Relaxed structures from a DFT study of these cases:
- Si on Zr's site in ZrSi2 (Cmcm)
- interstitial Si in ZrSi2 (Cmcm)
- interstitial Zr in ZrSi2 (Cmcm)
- off-center Zr on Si's site in ZrSi2 (Cmcm)
- Zr vacancy in ZrSi2 (Cmcm)
- Si vacancy in ZrSi2 (Cmcm)

They can include metastable forms and reference structures, such as a clean host or a free molecule. Learned potentials proposed many of the starting structures, and made any amorphous part.

A periodic cell (Si143Zr72), relaxed in r2SCAN:
215
Lattice="-11.0661 0 10.9963 -11.0661 0 -10.9963 0 -14.8708 10.9963" pbc="T T T"
Si -9.232 -0.77 -8.258
Si -12.91 -0.767 -8.238
Si -9.222 -3.711 -6.415
Zr -11.067 -1.574 -6.417
Si -11.067 -8.213 -4.582
Zr -12.91 -5.863 -4.58
Zr -9.222 -5.86 -4.581
Si -11.066 -3.722 -4.582
Si -7.374 -3.719 -4.58
Si -16.598 -0.766 -4.582
Si -12.91 -0.769 -4.579
Si -9.223 -0.766 -4.582
Si -5.536 -0.769 -4.589
Si -11.066 -6.675 -2.749
Si -12.91 -3.714 -2.749
Si -9.219 -3.712 -2.749
Si -5.526 -3.706 -2.749
Zr -14.754 -1.574 -2.749
Zr -11.067 -1.574 -2.749
Zr -7.377 -1.569 -2.749
Si -1.844 -0.509 -1.094
Zr -11.053 -13.303 -0.885
Si -9.231 -11.166 -0.916
Si -14.754 -8.213 -0.916
Si -11.067 -8.213 -0.916
Si -7.379 -8.204 -0.917
Zr -16.599 -5.86 -0.917
Zr -12.91 -5.863 -0.918
Zr -9.222 -5.86 -0.917
Zr -5.534 -5.858 -0.915
Si -14.755 -3.722 -0.916
Si -11.066 -3.722 -0.916
Si -7.374 -3.719 -0.918
Si -20.285 -0.769 -0.909
Si -16.598 -0.766 -0.916
Si -12.91 -0.769 -0.919
Si -9.223 -0.766 -0.916
Si -5.536 -0.769 -0.909
Si -11.068 -11.152 0.909
Si -7.379 -11.152 0.915
Zr -12.91 -9.007 0.92
Zr -9.222 -9.011 0.918
Si -14.754 -6.672 0.916
Si -11.066 -6.672 0.916
Si -7.377 -6.667 0.916
Si -16.598 -3.711 0.917
Si -12.91 -3.713 0.918
Si -9.222 -3.711 0.917
Si -5.526 -3.705 0.914
Zr -18.441 -1.571 0.92
Zr -14.753 -1.574 0.919
Zr -11.067 -1.574 0.919
Zr -7.38 -1.571 0.92
Zr -3.667 -1.56 0.895
Zr -14.748 -13.297 2.745
Zr -11.073 -13.297 2.745
Zr -7.377 -13.298 2.749
Si -12.91 -11.158 2.748
Si -18.443 -8.201 2.749
Si -7.377 -8.201 2.749
Si -3.689 -8.203 2.748
Zr -20.288 -5.858 2.749
Zr -16.599 -5.858 2.749
Zr -12.91 -5.858 2.748
Zr -9.222 -5.858 2.749
Zr -5.533 -5.858 2.749
Si -18.443 -3.719 2.749
Si -7.377 -3.719 2.749
Si -3.687 -3.715 2.739
Si -12.91 -0.767 2.74
Si -5.523 -0.77 2.738
Si -9.222 -11.159 2.75
Si -14.755 -8.203 2.751
Si -11.066 -8.203 2.751
Zr -1.844 -5.858 2.75
Si -14.753 -3.715 2.759
Si -11.068 -3.715 2.759
Si -16.589 -0.77 2.76
Si -9.232 -0.77 2.76
Si -12.91 -14.106 4.588
Si -9.221 -14.107 4.58
Si -7.376 -11.152 4.583
Si -3.686 -11.152 4.589
Si -14.754 -11.15 4.58
Si -11.067 -11.15 4.58
Zr -16.6 -9.011 4.583
Zr -12.91 -9.01 4.584
Zr -9.221 -9.011 4.583
Zr -5.533 -9.011 4.581
Si -18.443 -6.667 4.582
Si -14.755 -6.664 4.581
Si -11.066 -6.664 4.581
Si -7.378 -6.667 4.582
Si -3.688 -6.672 4.582
Si -16.592 -3.705 4.584
Si -12.91 -3.706 4.593
Si -9.229 -3.705 4.584
Si -5.532 -3.711 4.581
Si -1.844 -3.713 4.58
Zr -18.446 -1.571 4.578
Zr -14.733 -1.56 4.603
Zr -11.088 -1.56 4.603
Zr -7.375 -1.571 4.578
Zr -3.687 -1.574 4.579
Zr -18.449 -13.302 6.418
Zr -14.756 -13.299 6.412
Zr -11.065 -13.299 6.412
Zr -7.372 -13.302 6.418
Zr -3.702 -13.303 6.383
Si -16.603 -11.161 6.415
Si -12.91 -11.159 6.414
Si -9.218 -11.161 6.415
Si -5.524 -11.166 6.414
Si -18.445 -8.204 6.415
Si -14.756 -8.199 6.415
Si -11.065 -8.199 6.415
Si -7.376 -8.204 6.415
Si -3.688 -8.213 6.414
Zr -16.6 -5.858 6.413
Zr -12.91 -5.866 6.413
Zr -9.221 -5.858 6.413
Zr -5.533 -5.86 6.415
Si -14.743 -3.714 6.417
Si -11.078 -3.714 6.417
Si -7.38 -3.719 6.416
Si -3.689 -3.722 6.414
Si -9.219 -0.769 6.407
Si -12.91 -0.509 6.592
Si -16.601 -14.105 8.247
Si -12.91 -14.104 8.247
Si -9.22 -14.105 8.247
Si -5.487 -14.113 8.247
Si -18.446 -11.151 8.247
Si -7.374 -11.151 8.247
Si -3.661 -11.19 8.247
Si -0.027 -11.19 8.247
Si -14.756 -11.15 8.247
Si -11.065 -11.15 8.247
Zr -20.287 -9.016 8.247
Zr -16.599 -9.011 8.247
Zr -12.91 -9.01 8.247
Zr -9.222 -9.011 8.247
Zr -5.534 -9.016 8.247
Zr -1.844 -9.015 8.247
Si -18.444 -6.669 8.247
Si -14.756 -6.661 8.247
Si -11.064 -6.661 8.247
Si -7.377 -6.669 8.247
Si -3.689 -6.675 8.247
Si -12.91 -3.705 8.247
Si -9.229 -3.706 8.247
Si -5.536 -3.712 8.247
Zr -14.774 -1.583 8.247
Zr -11.046 -1.583 8.247
Zr -7.378 -1.569 8.247
Zr -18.449 -13.302 10.076
Zr -14.756 -13.299 10.082
Zr -11.065 -13.299 10.082
Zr -7.372 -13.302 10.076
Zr -3.702 -13.303 10.112
Si -16.603 -11.161 10.079
Si -12.91 -11.159 10.08
Si -9.218 -11.161 10.079
Si -5.524 -11.166 10.08
Si -1.844 -11.184 10.071
Si -14.756 -8.199 10.08
Si -11.065 -8.199 10.08
Si -7.376 -8.204 10.079
Zr -12.91 -5.866 10.081
Zr -9.221 -5.858 10.081
Si -14.743 -3.714 10.077
Si -11.078 -3.714 10.077
Si -7.38 -3.719 10.078
Si -20.289 -14.091 11.913
Si -16.6 -14.107 11.914
Si -12.91 -14.106 11.907
Si -9.221 -14.107 11.914
Si -5.532 -14.091 11.913
Si -1.844 -14.144 11.902
Si -7.376 -11.152 11.911
Si -3.686 -11.152 11.906
Si -14.754 -11.15 11.914
Si -11.067 -11.15 11.914
Zr -16.6 -9.011 11.912
Zr -12.91 -9.01 11.911
Zr -9.221 -9.011 11.912
Zr -5.533 -9.011 11.914
Si -14.755 -6.664 11.913
Si -11.066 -6.664 11.913
Si -7.378 -6.667 11.912
Si -12.91 -3.706 11.901
Si -9.229 -3.705 11.91
Zr -11.088 -1.56 11.891
Zr -14.748 -13.297 13.75
Zr -11.073 -13.297 13.75
Zr -7.377 -13.298 13.745
Si -16.599 -11.159 13.744
Si -12.91 -11.158 13.747
Si -9.222 -11.159 13.744
Si -5.533 -11.159 13.746
Si -11.066 -8.203 13.744
Si -11.068 -3.715 13.736
Si -16.598 -14.091 15.578
Si -12.91 -14.144 15.588
Si -9.223 -14.091 15.578
Si -5.534 -14.107 15.576
Si -11.068 -11.152 15.585
Si -7.379 -11.152 15.58
Zr -12.91 -9.007 15.575
Zr -9.222 -9.011 15.577
Si -11.066 -6.672 15.579
Zr -11.053 -13.303 17.379
Si -12.91 -11.184 17.42
Si -9.231 -11.166 17.41
Si -9.268 -14.113 19.244

A periodic cell (Si143Zr72), relaxed in r2SCAN:
215
Lattice="-11.0661 0 10.9963 -11.0661 0 -10.9963 0 -14.8708 10.9963" pbc="T T T"
Si -12.91 -0.735 -8.26
Si -9.219 -0.767 -8.247
Si -12.91 -3.717 -6.411
Si -9.223 -3.714 -6.412
Zr -11.068 -1.573 -6.416
Si -11.061 -8.211 -4.586
Zr -12.91 -5.869 -4.576
Zr -9.225 -5.864 -4.577
Si -11.068 -3.726 -4.58
Si -16.599 -0.771 -4.58
Si -12.91 -0.772 -4.579
Si -9.222 -0.771 -4.58
Si -5.536 -0.767 -4.582
Si -11.059 -11.149 -2.745
Si -11.071 -6.711 -2.73
Si -16.597 -3.719 -2.745
Si -12.91 -3.722 -2.747
Si -9.224 -3.719 -2.745
Si -5.531 -3.709 -2.748
Zr -14.754 -1.579 -2.748
Zr -11.066 -1.579 -2.748
Zr -7.376 -1.575 -2.748
Zr -11.011 -13.295 -0.916
Si -9.24 -11.15 -0.916
Si -14.716 -8.304 -0.916
Si -11.105 -8.304 -0.916
Si -7.371 -8.198 -0.916
Zr -16.603 -5.863 -0.916
Zr -12.91 -5.87 -0.916
Zr -9.218 -5.863 -0.916
Zr -5.526 -5.858 -0.916
Si -14.756 -3.729 -0.916
Si -11.065 -3.729 -0.916
Si -7.376 -3.725 -0.916
Si -3.688 -3.714 -0.916
Si -16.6 -0.766 -0.916
Si -12.91 -0.771 -0.916
Si -9.221 -0.766 -0.916
Si -20.292 -0.745 -0.916
Si -5.529 -0.745 -0.916
Si -1.844 -0.72 -0.916
Si -11.059 -11.149 0.912
Si -7.37 -11.144 0.92
Zr -9.204 -9.001 0.919
Si -14.75 -6.711 0.897
Si -11.071 -6.711 0.897
Si -7.374 -6.665 0.918
Si -20.29 -3.709 0.915
Si -16.597 -3.719 0.912
Si -12.91 -3.722 0.914
Si -9.224 -3.719 0.912
Si -5.531 -3.709 0.915
Si -1.844 -3.704 0.917
Zr -18.444 -1.575 0.915
Zr -14.754 -1.579 0.916
Zr -11.066 -1.579 0.916
Zr -7.376 -1.575 0.915
Zr -3.685 -1.563 0.915
Zr -12.91 -9.013 0.967
Si -12.91 -11.171 2.73
Si -9.249 -11.156 2.72
Zr -20.292 -5.858 2.75
Zr -16.596 -5.864 2.745
Zr -12.91 -5.869 2.744
Zr -9.225 -5.864 2.745
Zr -5.529 -5.858 2.75
Zr -1.844 -5.86 2.749
Si -18.444 -3.725 2.749
Si -14.753 -3.726 2.747
Si -11.068 -3.726 2.747
Si -7.377 -3.725 2.749
Si -3.686 -3.716 2.746
Si -0.003 -3.716 2.746
Si -16.599 -0.771 2.747
Si -12.91 -0.772 2.747
Si -9.222 -0.771 2.747
Si -5.536 -0.767 2.75
Zr -14.761 -13.304 2.765
Zr -11.06 -13.304 2.765
Zr -7.374 -13.296 2.75
Si -5.534 -11.157 2.75
Si -18.446 -8.2 2.75
Si -14.76 -8.211 2.753
Si -11.061 -8.211 2.753
Si -7.374 -8.2 2.75
Si -3.687 -8.202 2.752
Si -12.91 -14.104 4.588
Si -9.22 -14.106 4.585
Si -14.758 -11.151 4.587
Si -11.063 -11.151 4.587
Si -3.692 -11.151 4.577
Si -18.443 -11.148 4.582
Si -7.377 -11.148 4.582
Zr -16.601 -9.008 4.583
Zr -12.91 -9.016 4.58
Zr -9.22 -9.008 4.583
Zr -5.535 -9.008 4.58
Si -18.443 -6.662 4.582
Si -14.754 -6.667 4.58
Si -11.067 -6.667 4.58
Si -7.377 -6.662 4.582
Si -3.688 -6.667 4.584
Si -16.598 -3.714 4.58
Si -12.91 -3.717 4.578
Si -9.223 -3.714 4.58
Si -5.532 -3.714 4.584
Zr -18.443 -1.578 4.582
Zr -14.752 -1.573 4.584
Zr -11.068 -1.573 4.584
Zr -7.377 -1.578 4.582
Zr -3.686 -1.573 4.58
Zr -18.44 -13.296 6.413
Zr -14.756 -13.298 6.419
Zr -11.065 -13.298 6.419
Zr -7.381 -13.296 6.413
Zr -3.695 -13.304 6.399
Si -16.6 -11.157 6.413
Si -12.91 -11.16 6.418
Si -9.22 -11.157 6.413
Si -5.506 -11.156 6.443
Si -1.844 -11.171 6.434
Si -18.44 -8.2 6.413
Si -14.753 -8.202 6.412
Si -11.068 -8.202 6.412
Si -7.38 -8.2 6.413
Si -3.694 -8.211 6.41
Zr -16.595 -5.858 6.414
Zr -12.91 -5.86 6.414
Zr -9.226 -5.858 6.414
Zr -5.53 -5.864 6.419
Si -18.443 -3.725 6.415
Si -14.752 -3.716 6.417
Si -11.069 -3.716 6.417
Si -7.378 -3.725 6.415
Si -3.687 -3.726 6.416
Si -9.219 -0.767 6.414
Si -12.91 -0.735 6.428
Si -16.6 -14.105 8.248
Si -12.91 -14.108 8.248
Si -9.221 -14.105 8.248
Si -5.539 -14.095 8.242
Si -18.436 -11.144 8.244
Si -14.752 -11.148 8.25
Si -11.069 -11.148 8.25
Si -7.385 -11.144 8.244
Zr -20.27 -9.001 8.245
Zr -16.593 -9.005 8.245
Zr -12.91 -9.008 8.247
Zr -9.228 -9.005 8.245
Zr -5.55 -9.001 8.245
Zr -1.844 -9.013 8.196
Si -18.44 -6.665 8.245
Si -14.752 -6.665 8.247
Si -11.069 -6.665 8.247
Si -7.381 -6.665 8.245
Si -12.91 -3.704 8.247
Si -9.224 -3.709 8.248
Zr -14.751 -1.563 8.249
Zr -11.07 -1.563 8.249
Zr -7.378 -1.575 8.248
Si -3.696 -11.149 8.252
Si -3.684 -6.711 8.266
Zr -18.44 -13.286 10.08
Zr -14.755 -13.297 10.08
Zr -11.066 -13.297 10.08
Zr -7.381 -13.286 10.08
Zr -3.743 -13.295 10.08
Si -16.594 -11.154 10.08
Si -12.91 -11.157 10.08
Si -9.227 -11.154 10.08
Si -5.515 -11.15 10.08
Si -14.751 -8.198 10.08
Si -11.069 -8.198 10.08
Si -7.384 -8.198 10.08
Zr -12.91 -5.854 10.08
Zr -9.228 -5.858 10.08
Si -11.067 -3.714 10.08
Si -7.379 -3.725 10.08
Si -20.282 -14.095 11.918
Si -16.6 -14.105 11.912
Si -12.91 -14.108 11.912
Si -9.221 -14.105 11.912
Si -5.539 -14.095 11.918
Si -1.844 -14.02 11.894
Si -14.752 -11.148 11.91
Si -11.069 -11.148 11.91
Si -7.385 -11.144 11.916
Si -3.696 -11.149 11.908
Zr -16.593 -9.005 11.915
Zr -12.91 -9.008 11.913
Zr -9.228 -9.005 11.915
Zr -5.55 -9.001 11.915
Si -14.752 -6.665 11.913
Si -11.069 -6.665 11.913
Si -7.381 -6.665 11.915
Zr -11.07 -1.563 11.911
Zr -14.756 -13.298 13.741
Zr -11.065 -13.298 13.741
Zr -7.381 -13.296 13.747
Si -12.91 -11.16 13.742
Si -9.22 -11.157 13.747
Si -5.506 -11.156 13.717
Si -11.068 -8.202 13.748
Si -16.601 -14.106 15.575
Si -12.91 -14.104 15.572
Si -9.22 -14.106 15.575
Si -5.535 -14.106 15.581
Si -11.063 -11.151 15.573
Zr -12.91 -9.016 15.58
Zr -9.22 -9.008 15.576
Si -11.067 -6.667 15.58
Zr -11.06 -13.304 17.395
Si -9.249 -11.156 17.44
Si -9.216 -14.095 19.238
Si -12.91 -14.02 19.262

A periodic cell (Si143Zr73), relaxed in r2SCAN:
216
Lattice="-11.0661 0 10.9963 -11.0661 0 -10.9963 0 -14.8708 10.9963" pbc="T T T"
Si -12.91 -0.781 -8.219
Si -9.218 -0.804 -8.234
Si -12.91 -3.719 -6.409
Si -9.224 -3.722 -6.411
Zr -11.067 -1.583 -6.405
Si -11.071 -8.22 -4.584
Zr -12.91 -5.872 -4.58
Zr -9.225 -5.869 -4.579
Si -11.068 -3.731 -4.579
Si -16.6 -0.771 -4.576
Si -12.91 -0.767 -4.573
Si -9.221 -0.771 -4.576
Si -5.536 -0.775 -4.596
Si -11.072 -6.691 -2.749
Si -12.91 -3.722 -2.749
Si -9.219 -3.719 -2.749
Zr -14.755 -1.582 -2.749
Zr -11.066 -1.582 -2.749
Zr -7.376 -1.579 -2.749
Si -1.844 -0.517 -1.008
Si -9.202 -11.153 -0.897
Si -14.75 -8.22 -0.914
Si -11.071 -8.22 -0.914
Si -7.377 -8.197 -0.918
Zr -16.595 -5.869 -0.919
Zr -12.91 -5.872 -0.918
Zr -9.225 -5.869 -0.919
Zr -5.529 -5.853 -0.917
Si -14.753 -3.731 -0.919
Si -11.068 -3.731 -0.919
Si -7.377 -3.727 -0.921
Si -3.681 -3.702 -0.92
Si -20.285 -0.775 -0.902
Si -16.6 -0.771 -0.922
Si -12.91 -0.767 -0.925
Si -9.221 -0.771 -0.922
Si -5.536 -0.775 -0.902
Si -12.91 -11.192 -0.815
Zr -10.94 -13.312 -0.741
Si -7.367 -11.143 0.922
Zr -12.91 -9.016 0.926
Zr -9.217 -8.999 0.923
Si -14.752 -6.672 0.916
Si -11.068 -6.672 0.916
Si -7.377 -6.66 0.915
Si -16.597 -3.722 0.913
Si -12.91 -3.719 0.911
Si -9.224 -3.722 0.913
Si -5.524 -3.712 0.917
Si -1.844 -3.703 0.914
Zr -18.439 -1.595 0.916
Zr -14.754 -1.583 0.907
Zr -11.067 -1.583 0.907
Zr -7.382 -1.595 0.916
Zr -3.679 -1.561 0.916
Si -14.772 -11.137 0.956
Si -11.049 -11.137 0.956
Zr -7.377 -13.294 2.749
Si -18.443 -8.196 2.749
Si -7.377 -8.196 2.749
Si -3.688 -8.199 2.743
Zr -20.289 -5.862 2.749
Zr -16.598 -5.862 2.75
Zr -9.223 -5.862 2.75
Zr -5.532 -5.862 2.749
Zr -1.844 -5.858 2.748
Si -18.443 -3.734 2.749
Si -7.377 -3.734 2.749
Si -3.688 -3.719 2.745
Si -16.603 -0.804 2.735
Si -12.91 -0.781 2.721
Si -9.218 -0.804 2.735
Zr -14.763 -13.3 2.78
Zr -11.057 -13.3 2.78
Si -12.91 -11.161 2.776
Si -16.608 -11.15 2.767
Si -9.213 -11.15 2.767
Si -14.754 -8.199 2.755
Si -11.067 -8.199 2.755
Zr -12.91 -5.858 2.75
Si -14.755 -3.719 2.753
Si -11.066 -3.719 2.753
Si -5.537 -0.804 2.763
Si -12.91 -14.105 4.599
Si -9.215 -14.115 4.589
Si -18.433 -11.143 4.576
Si -14.756 -11.142 4.593
Si -11.065 -11.142 4.593
Si -7.387 -11.143 4.576
Zr -16.599 -9.002 4.587
Zr -12.91 -9.004 4.59
Zr -9.222 -9.002 4.587
Zr -5.538 -8.999 4.575
Si -18.443 -6.66 4.583
Si -14.753 -6.658 4.584
Si -11.068 -6.658 4.584
Si -7.378 -6.66 4.583
Si -3.686 -6.672 4.582
Si -16.59 -3.712 4.581
Si -12.91 -3.703 4.584
Si -9.231 -3.712 4.581
Si -5.531 -3.722 4.585
Zr -18.448 -1.595 4.582
Zr -14.745 -1.561 4.582
Zr -11.076 -1.561 4.582
Zr -7.373 -1.595 4.582
Zr -3.688 -1.583 4.591
Zr -3.815 -13.312 6.239
Zr -18.444 -13.3 6.417
Zr -14.76 -13.296 6.417
Zr -11.061 -13.296 6.417
Zr -7.377 -13.3 6.417
Si -16.599 -11.155 6.418
Si -12.91 -11.156 6.42
Si -9.221 -11.155 6.418
Si -5.553 -11.153 6.395
Si -18.443 -8.197 6.416
Si -14.754 -8.192 6.417
Si -11.067 -8.192 6.417
Si -7.378 -8.197 6.416
Si -3.684 -8.22 6.413
Zr -16.595 -5.853 6.415
Zr -12.91 -5.851 6.416
Zr -9.225 -5.853 6.415
Zr -5.529 -5.869 6.417
Si -18.443 -3.727 6.419
Si -14.747 -3.702 6.419
Si -11.074 -3.702 6.419
Si -7.378 -3.727 6.419
Si -3.687 -3.731 6.417
Si -9.219 -0.775 6.4
Si -12.91 -0.517 6.507
Si -16.602 -14.105 8.247
Si -12.91 -14.099 8.247
Si -9.219 -14.105 8.247
Si -5.506 -14.126 8.247
Zr -1.844 -13.237 8.247
Si -22.048 -11.192 8.247
Si -3.773 -11.192 8.247
Si -18.431 -11.149 8.247
Si -14.754 -11.145 8.247
Si -11.067 -11.145 8.247
Si -7.39 -11.149 8.247
Zr -1.844 -9.092 8.247
Zr -20.289 -9.022 8.247
Zr -16.597 -9.004 8.247
Zr -12.91 -9.005 8.247
Zr -9.224 -9.004 8.247
Zr -5.532 -9.022 8.247
Si -18.44 -6.661 8.247
Si -14.752 -6.655 8.247
Si -11.069 -6.655 8.247
Si -7.381 -6.661 8.247
Si -3.682 -6.691 8.247
Si -16.582 -3.698 8.247
Si -12.91 -3.684 8.247
Si -9.239 -3.698 8.247
Si -5.536 -3.719 8.247
Zr -7.378 -1.579 8.247
Zr -14.749 -1.54 8.247
Zr -11.072 -1.54 8.247
Zr -18.444 -13.3 10.077
Zr -14.76 -13.296 10.077
Zr -11.061 -13.296 10.077
Zr -7.377 -13.3 10.077
Si -16.599 -11.155 10.076
Si -12.91 -11.156 10.074
Si -9.221 -11.155 10.076
Si -5.553 -11.153 10.1
Si -14.754 -8.192 10.077
Si -11.067 -8.192 10.077
Si -7.378 -8.197 10.078
Zr -12.91 -5.851 10.079
Zr -9.225 -5.853 10.079
Si -11.074 -3.702 10.076
Si -7.378 -3.727 10.075
Zr -3.815 -13.312 10.256
Si -16.606 -14.115 11.906
Si -12.91 -14.105 11.896
Si -9.215 -14.115 11.906
Si -14.756 -11.142 11.901
Si -11.065 -11.142 11.901
Si -7.387 -11.143 11.918
Zr -16.599 -9.002 11.908
Zr -12.91 -9.004 11.905
Zr -9.222 -9.002 11.908
Zr -5.538 -8.999 11.92
Si -14.753 -6.658 11.911
Si -11.068 -6.658 11.911
Si -7.378 -6.66 11.911
Si -9.231 -3.712 11.913
Zr -11.076 -1.561 11.912
Si -20.237 -14.138 11.963
Si -5.584 -14.138 11.963
Si -1.844 -14.124 11.972
Zr -14.763 -13.3 13.714
Zr -11.057 -13.3 13.714
Zr -7.377 -13.294 13.745
Si -12.91 -11.161 13.718
Si -16.608 -11.15 13.727
Si -9.213 -11.15 13.727
Si -11.067 -8.199 13.739
Si -11.066 -3.719 13.741
Si -16.65 -14.138 15.528
Si -12.91 -14.124 15.519
Si -9.171 -14.138 15.528
Si -14.772 -11.137 15.538
Si -11.049 -11.137 15.538
Si -5.54 -14.115 15.585
Zr -12.91 -9.016 15.569
Zr -9.217 -8.999 15.571
Si -11.068 -6.672 15.579
Zr -10.94 -13.312 17.235
Si -12.91 -11.192 17.309
Si -9.202 -11.153 17.391
Si -9.249 -14.126 19.244

A periodic cell (Si143Zr73), relaxed in r2SCAN:
216
Lattice="-11.0661 0 10.9963 -11.0661 0 -10.9963 0 -14.8708 10.9963" pbc="T T T"
Si -12.91 -0.733 -8.262
Si -9.218 -0.779 -8.244
Si -12.91 -3.716 -6.413
Si -9.222 -3.714 -6.414
Zr -11.071 -1.579 -6.413
Si -11.031 -8.184 -4.616
Zr -12.91 -5.88 -4.577
Zr -9.218 -5.858 -4.579
Si -11.069 -3.728 -4.58
Si -16.597 -0.777 -4.579
Si -12.91 -0.776 -4.576
Si -9.224 -0.777 -4.579
Si -5.537 -0.779 -4.585
Si -11.057 -6.7 -2.728
Si -16.599 -3.717 -2.747
Si -12.91 -3.723 -2.747
Si -9.222 -3.717 -2.747
Si -5.53 -3.706 -2.748
Zr -14.753 -1.581 -2.748
Zr -11.067 -1.581 -2.748
Zr -7.381 -1.576 -2.748
Zr -10.983 -13.337 -0.916
Zr -12.91 -11.039 -0.916
Si -14.69 -8.309 -0.916
Si -11.131 -8.309 -0.916
Si -7.37 -8.193 -0.916
Zr -16.608 -5.86 -0.916
Zr -12.91 -5.872 -0.916
Zr -9.213 -5.86 -0.916
Zr -5.528 -5.854 -0.916
Si -14.757 -3.728 -0.916
Si -11.064 -3.728 -0.916
Si -7.378 -3.722 -0.916
Si -3.686 -3.713 -0.916
Si -16.598 -0.766 -0.916
Si -12.91 -0.772 -0.916
Si -9.222 -0.766 -0.916
Si -20.292 -0.741 -0.916
Si -5.529 -0.741 -0.916
Si -1.844 -0.732 -0.916
Zr -9.2 -9 0.922
Si -14.764 -6.7 0.895
Si -11.057 -6.7 0.895
Si -7.371 -6.66 0.917
Si -20.291 -3.706 0.916
Si -16.599 -3.717 0.914
Si -12.91 -3.723 0.914
Si -9.222 -3.717 0.914
Si -5.53 -3.706 0.916
Si -1.844 -3.707 0.916
Zr -18.44 -1.576 0.916
Zr -14.753 -1.581 0.915
Zr -11.067 -1.581 0.915
Zr -7.381 -1.576 0.916
Zr -3.684 -1.567 0.918
Si -14.829 -11.161 0.999
Si -10.992 -11.161 0.999
Zr -12.91 -8.928 1.058
Si -18.445 -8.195 2.748
Si -7.376 -8.195 2.748
Si -3.69 -8.198 2.747
Zr -20.288 -5.856 2.746
Zr -16.603 -5.858 2.747
Zr -12.91 -5.88 2.744
Zr -9.218 -5.858 2.747
Zr -5.532 -5.856 2.746
Zr -1.844 -5.856 2.744
Si -18.444 -3.722 2.748
Si -14.752 -3.728 2.747
Si -11.069 -3.728 2.747
Si -7.376 -3.722 2.748
Si -3.687 -3.716 2.745
Si -0.002 -3.716 2.745
Si -16.597 -0.777 2.747
Si -12.91 -0.776 2.743
Si -9.224 -0.777 2.747
Zr -14.768 -13.309 2.78
Zr -11.053 -13.309 2.78
Zr -7.371 -13.298 2.754
Si -12.91 -11.168 2.775
Si -9.212 -11.156 2.759
Si -14.79 -8.184 2.783
Si -11.031 -8.184 2.783
Si -5.537 -0.779 2.752
Si -12.91 -14.111 4.593
Si -9.221 -14.115 4.587
Si -7.377 -11.151 4.582
Si -14.763 -11.149 4.604
Si -11.058 -11.149 4.604
Zr -16.608 -9.006 4.593
Zr -12.91 -9.013 4.6
Zr -9.213 -9.006 4.593
Zr -5.542 -9.006 4.571
Si -18.443 -6.66 4.582
Si -7.377 -6.66 4.582
Si -14.758 -6.648 4.593
Si -11.063 -6.648 4.593
Si -3.692 -6.648 4.571
Si -16.599 -3.714 4.582
Si -12.91 -3.716 4.58
Si -9.222 -3.714 4.582
Si -5.533 -3.714 4.582
Zr -18.443 -1.579 4.582
Zr -14.75 -1.579 4.581
Zr -11.071 -1.579 4.581
Zr -7.377 -1.579 4.582
Zr -3.683 -1.579 4.583
Zr -18.437 -13.298 6.41
Zr -14.757 -13.3 6.424
Zr -11.064 -13.3 6.424
Zr -7.384 -13.298 6.41
Zr -3.702 -13.309 6.383
Si -16.597 -11.158 6.42
Si -12.91 -11.161 6.428
Si -9.224 -11.158 6.42
Si -5.543 -11.156 6.404
Si -18.442 -8.195 6.416
Si -14.756 -8.198 6.417
Si -11.065 -8.198 6.417
Si -7.379 -8.195 6.416
Si -3.724 -8.184 6.38
Zr -16.598 -5.856 6.418
Zr -12.91 -5.856 6.42
Zr -9.222 -5.856 6.418
Zr -5.537 -5.858 6.417
Si -18.442 -3.722 6.416
Si -14.753 -3.716 6.419
Si -11.068 -3.716 6.419
Si -7.378 -3.722 6.416
Si -3.686 -3.728 6.416
Si -9.218 -0.779 6.412
Si -12.91 -0.733 6.429
Zr -1.844 -8.928 8.106
Si -16.597 -14.107 8.247
Si -9.224 -14.107 8.247
Si -5.556 -14.105 8.224
Si -3.763 -11.161 8.165
Si -18.425 -11.145 8.243
Si -7.396 -11.145 8.243
Zr -20.266 -9 8.241
Zr -16.593 -9.004 8.247
Zr -12.91 -9.005 8.249
Zr -9.227 -9.004 8.247
Zr -5.554 -9 8.241
Si -18.437 -6.66 8.246
Si -14.754 -6.664 8.249
Si -11.067 -6.664 8.249
Si -7.383 -6.66 8.246
Si -12.91 -3.707 8.248
Si -9.225 -3.706 8.248
Zr -14.75 -1.567 8.245
Zr -11.071 -1.567 8.245
Zr -7.374 -1.576 8.248
Si -12.91 -14.108 8.25
Si -14.749 -11.147 8.253
Si -11.072 -11.147 8.253
Si -3.698 -6.7 8.269
Zr -18.431 -13.288 10.08
Zr -14.753 -13.298 10.08
Zr -11.068 -13.298 10.08
Zr -7.39 -13.288 10.08
Zr -3.772 -13.337 10.08
Si -16.586 -11.153 10.08
Si -12.91 -11.156 10.08
Si -9.235 -11.153 10.08
Si -20.269 -11.145 10.08
Si -5.552 -11.145 10.08
Si -14.753 -8.199 10.08
Si -11.068 -8.199 10.08
Si -7.385 -8.193 10.08
Zr -12.91 -5.855 10.08
Zr -9.227 -5.854 10.08
Si -11.068 -3.713 10.08
Si -7.377 -3.722 10.08
Si -20.265 -14.105 11.936
Si -16.597 -14.107 11.913
Si -12.91 -14.108 11.91
Si -9.224 -14.107 11.913
Si -5.556 -14.105 11.936
Si -1.844 -14.001 11.884
Si -18.425 -11.145 11.917
Si -14.749 -11.147 11.907
Si -11.072 -11.147 11.907
Si -7.396 -11.145 11.917
Zr -16.593 -9.004 11.913
Zr -12.91 -9.005 11.911
Zr -9.227 -9.004 11.913
Zr -5.554 -9 11.919
Si -14.754 -6.664 11.911
Si -11.067 -6.664 11.911
Si -7.383 -6.66 11.914
Zr -11.071 -1.567 11.915
Zr -14.757 -13.3 13.736
Zr -11.064 -13.3 13.736
Si -16.597 -11.158 13.74
Si -12.91 -11.161 13.732
Si -9.224 -11.158 13.74
Si -11.065 -8.198 13.743
Zr -7.384 -13.298 13.75
Si -5.543 -11.156 13.756
Si -16.6 -14.115 15.573
Si -12.91 -14.111 15.567
Si -9.221 -14.115 15.573
Si -5.534 -14.115 15.583
Si -7.377 -11.151 15.578
Si -14.763 -11.149 15.556
Si -11.058 -11.149 15.556
Zr -12.91 -9.013 15.56
Zr -9.213 -9.006 15.567
Si -11.063 -6.648 15.567
Zr -11.053 -13.309 17.38
Si -12.91 -11.168 17.385
Si -9.212 -11.156 17.401
Si -9.199 -14.105 19.221
Si -10.992 -11.161 19.161
Si -12.91 -14.001 19.272
